Relaxed structures: Fm-3m TiC(100) on Fd-3m Ge(100)

9 cells of TiC(100) on 5 of Ge(100), with [01-1] along [01-3]; the film is strained by −2.5% and −2.5% in the plane and +1.4% along its normal. The learned potential PET-MAD placed the film on the substrate, for up to three pairs of terminations. DFT then relaxed up to 6 Å on each side of the interface, with the rest of the substrate held and the rest of the film rigid, and the same atoms of each slab alone.

The interface (54 C, 80 Ge, 10 H and 54 Ti atoms), relaxed in r2SCAN+rVV10:
198
Lattice="4.0008 8.0016 0 -8.0016 4.0008 0 0 0 50.4" pbc="T T F"
H -2.807 2.016 7.694
H -1.188 2.007 7.699
H -6.807 6.016 7.694
H -5.189 6.008 7.699
H -2.807 6.016 7.694
H -1.188 6.008 7.699
H 1.194 6.016 7.694
H 2.812 6.008 7.699
H -2.807 10.017 7.694
H -1.188 10.009 7.699
Ge -3.996 2.009 8.639
Ge 0.005 2.009 8.639
Ge -3.996 6.01 8.639
Ge 0.005 6.01 8.639
Ge -3.996 10.011 8.639
Ge 0.003 0.008 10.016
Ge -3.997 4.009 10.016
Ge 0.003 4.009 10.016
Ge -3.997 8.01 10.016
Ge 0.003 8.01 10.016
Ge -5.998 4.005 11.425
Ge -1.997 4.005 11.425
Ge 2.004 4.005 11.425
Ge -1.997 8.006 11.425
Ge 2.004 8.006 11.425
Ge -1.999 2.005 12.846
Ge -6 6.005 12.846
Ge -1.999 6.005 12.846
Ge 2.001 6.005 12.846
Ge -2 10.006 12.846
Ge -4.001 2 14.263
Ge 0 2 14.263
Ge -4.001 6.001 14.263
Ge 0 6.001 14.263
Ge -4.001 10.002 14.263
Ge 0 0 15.677
Ge -4.001 4.001 15.677
Ge 0 4.001 15.677
Ge -4.001 8.002 15.677
Ge 0 8.002 15.677
Ge -6.001 4.001 17.092
Ge -2 4.001 17.092
Ge 2 4.001 17.092
Ge -2 8.002 17.092
Ge 2 8.002 17.092
Ge -2 2 18.506
Ge -6.001 6.001 18.506
Ge -2 6.001 18.506
Ge 2 6.001 18.506
Ge -2 10.002 18.506
Ge -4.001 2 19.921
Ge 0 2 19.921
Ge -4.001 6.001 19.921
Ge 0 6.001 19.921
Ge -4.001 10.002 19.921
Ge 0 0 21.335
Ge -4.001 4.001 21.335
Ge 0 4.001 21.335
Ge -4.001 8.002 21.335
Ge 0 8.002 21.335
Ge -6.001 4.001 22.75
Ge -2 4.001 22.75
Ge 2 4.001 22.75
Ge -2 8.002 22.75
Ge 2 8.002 22.75
Ge -2 2 24.164
Ge -6.001 6.001 24.164
Ge -2 6.001 24.164
Ge 2 6.001 24.164
Ge -2 10.002 24.164
Ge -0.017 6.007 25.543
Ge -0.019 2.015 25.577
Ge -3.989 2.077 25.614
Ge -3.992 5.966 25.552
Ge -3.985 9.928 25.621
Ge 0.006 8.014 26.919
Ge 3.972 7.982 26.946
Ge -0.156 4.044 26.988
Ge -4.011 4.096 27.103
Ge -3.948 7.856 27.06
Ge 1.919 3.923 28.34
Ge 1.984 7.784 28.39
Ge -6.118 4.194 28.457
Ge -1.843 7.931 28.504
Ge -2.086 4.223 28.668
Ge -2.061 1.863 29.619
Ge -0.463 6.118 29.636
Ge -2.311 10.097 29.646
Ge 0.819 2.156 29.73
Ge -5.117 9.727 29.696
C 1.132 9.214 31.488
C -1.607 10.488 31.545
C 2.42 5.204 31.604
C -0.282 6.505 31.638
C 1.111 2.496 31.668
C -4.243 5.168 31.714
Ti -0.953 8.485 31.743
Ti -3.555 3.197 31.79
C -1.57 3.84 31.792
Ti -6.236 4.483 31.822
Ti 0.395 4.512 31.83
Ti -4.882 7.159 31.821
Ti 1.774 7.225 31.806
C -2.932 7.823 31.753
C 3.759 7.846 31.787
Ti -0.87 1.847 31.919
Ti -2.293 5.818 31.852
Ti -3.603 9.837 31.912
C -3.589 3.16 33.891
C -6.241 4.499 33.912
C 0.429 4.512 33.901
C -2.249 5.841 33.928
C -4.923 7.177 33.904
C 1.741 7.182 33.891
C -0.908 8.513 33.868
C -0.912 1.84 33.959
Ti 1.101 2.507 33.991
Ti -1.585 3.841 33.981
Ti -4.253 5.167 33.976
Ti 2.412 5.181 33.987
Ti -0.252 6.515 33.957
Ti -2.911 7.838 33.972
Ti 3.756 7.841 33.987
Ti 1.079 9.181 33.989
C -3.582 9.838 33.954
Ti -1.575 10.497 33.984
Ti -0.913 1.841 36.146
C 1.088 2.506 36.112
Ti -3.583 3.174 36.141
C -1.581 3.842 36.12
Ti -6.248 4.507 36.142
Ti 0.417 4.51 36.138
C -4.249 5.173 36.112
C 2.418 5.177 36.106
Ti -2.248 5.84 36.134
C -0.248 6.51 36.105
Ti -4.913 7.176 36.139
Ti 1.75 7.174 36.138
C -2.914 7.84 36.116
C 3.752 7.84 36.125
Ti -0.914 8.503 36.134
C 1.084 9.176 36.102
Ti -3.581 9.841 36.144
C -1.581 10.505 36.104
C -0.914 1.839 38.316
Ti 1.085 2.507 38.303
C -3.581 3.173 38.316
Ti -1.582 3.841 38.303
C -6.248 4.506 38.316
C 0.42 4.506 38.316
Ti -4.249 5.175 38.303
Ti 2.419 5.175 38.303
C -2.248 5.84 38.316
Ti -0.249 6.508 38.303
C -4.915 7.173 38.316
C 1.753 7.173 38.316
Ti -2.916 7.842 38.303
Ti 3.752 7.842 38.303
C -0.914 8.507 38.316
Ti 1.085 9.175 38.303
C -3.581 9.841 38.316
Ti -1.582 10.509 38.303
Ti -0.914 1.841 40.472
C 1.085 2.506 40.494
Ti -3.581 3.175 40.472
C -1.583 3.84 40.494
Ti -6.248 4.509 40.472
Ti 0.42 4.509 40.472
C -4.25 5.174 40.494
C 2.418 5.174 40.494
Ti -2.247 5.842 40.472
C -0.249 6.507 40.494
Ti -4.914 7.176 40.472
Ti 1.754 7.176 40.472
C -2.916 7.841 40.494
C 3.752 7.841 40.494
Ti -0.914 8.509 40.472
C 1.085 9.175 40.494
Ti -3.581 9.843 40.472
C -1.583 10.508 40.494
Ti 1.086 2.508 42.59
Ti -1.581 3.841 42.59
Ti -4.249 5.175 42.59
Ti 2.419 5.175 42.59
Ti -0.248 6.509 42.59
Ti -2.915 7.842 42.59
Ti 3.753 7.842 42.59
Ti 1.086 9.176 42.59
Ti -1.581 10.51 42.59
C -0.914 1.841 42.702
C -3.581 3.175 42.702
C -6.248 4.508 42.702
C 0.42 4.508 42.702
C -2.248 5.842 42.702
C -4.915 7.176 42.702
C 1.753 7.175 42.702
C -0.914 8.509 42.702
C -3.581 9.843 42.702

The strained slab of Fm-3m TiC(100) alone (54 C and 54 Ti atoms), relaxed in r2SCAN+rVV10:
108
Lattice="4.0008 8.0016 0 -8.0016 4.0008 0 0 0 24" pbc="T T F"
C 1.081 2.506 6.507
C -1.587 3.84 6.507
C -4.254 5.174 6.507
C 2.414 5.174 6.507
C -0.253 6.507 6.507
C -2.92 7.841 6.507
C 3.748 7.841 6.507
C 1.081 9.174 6.507
C -1.587 10.508 6.507
Ti -0.92 1.84 6.607
Ti -3.587 3.173 6.607
Ti -6.254 4.507 6.607
Ti 0.414 4.507 6.607
Ti -2.253 5.841 6.607
Ti -4.92 7.174 6.607
Ti 1.748 7.174 6.607
Ti -0.92 8.508 6.607
Ti -3.587 9.841 6.607
C -0.92 1.839 8.714
Ti 1.081 2.506 8.741
C -3.587 3.173 8.714
Ti -1.587 3.84 8.741
C -6.254 4.507 8.714
C 0.414 4.507 8.714
Ti -4.254 5.173 8.741
Ti 2.414 5.173 8.741
C -2.253 5.84 8.714
Ti -0.253 6.507 8.741
C -4.92 7.174 8.714
C 1.748 7.174 8.714
Ti -2.92 7.841 8.741
Ti 3.748 7.841 8.741
C -0.92 8.508 8.714
Ti 1.081 9.174 8.741
C -3.587 9.841 8.714
Ti -1.587 10.508 8.741
Ti -0.92 1.839 10.912
C 1.081 2.506 10.901
Ti -3.587 3.173 10.912
C -1.587 3.839 10.901
Ti -6.254 4.506 10.912
Ti 0.414 4.506 10.912
C -4.254 5.173 10.901
C 2.414 5.173 10.901
Ti -2.253 5.84 10.912
C -0.253 6.507 10.901
Ti -4.921 7.173 10.912
Ti 1.748 7.173 10.912
C -2.92 7.84 10.901
C 3.748 7.84 10.901
Ti -0.92 8.507 10.912
C 1.081 9.174 10.901
Ti -3.587 9.841 10.912
C -1.587 10.508 10.901
C -0.919 1.838 13.1
Ti 1.08 2.506 13.087
C -3.586 3.172 13.1
Ti -1.587 3.84 13.087
C -6.253 4.505 13.1
C 0.415 4.505 13.1
Ti -4.254 5.173 13.087
Ti 2.414 5.173 13.087
C -2.252 5.839 13.1
Ti -0.253 6.507 13.087
C -4.92 7.172 13.1
C 1.748 7.172 13.1
Ti -2.921 7.841 13.087
Ti 3.747 7.841 13.087
C -0.919 8.506 13.1
Ti 1.08 9.174 13.087
C -3.586 9.84 13.1
Ti -1.587 10.508 13.087
Ti -0.919 1.84 15.256
C 1.08 2.505 15.278
Ti -3.586 3.174 15.256
C -1.587 3.839 15.278
Ti -6.253 4.508 15.256
Ti 0.415 4.508 15.256
C -4.255 5.173 15.278
C 2.413 5.172 15.278
Ti -2.252 5.841 15.256
C -0.254 6.506 15.278
Ti -4.919 7.175 15.256
Ti 1.749 7.175 15.256
C -2.921 7.84 15.278
C 3.747 7.84 15.278
Ti -0.918 8.508 15.256
C 1.08 9.173 15.278
Ti -3.586 9.842 15.256
C -1.587 10.507 15.278
Ti 1.081 2.507 17.375
Ti -1.586 3.84 17.375
Ti -4.254 5.174 17.375
Ti 2.415 5.174 17.375
Ti -0.253 6.508 17.375
Ti -2.92 7.841 17.375
Ti 3.748 7.841 17.375
Ti 1.081 9.175 17.375
Ti -1.586 10.508 17.375
C -0.919 1.84 17.486
C -3.586 3.174 17.486
C -6.253 4.507 17.486
C 0.415 4.507 17.486
C -2.252 5.841 17.486
C -4.92 7.174 17.486
C 1.748 7.174 17.486
C -0.919 8.508 17.486
C -3.586 9.842 17.486
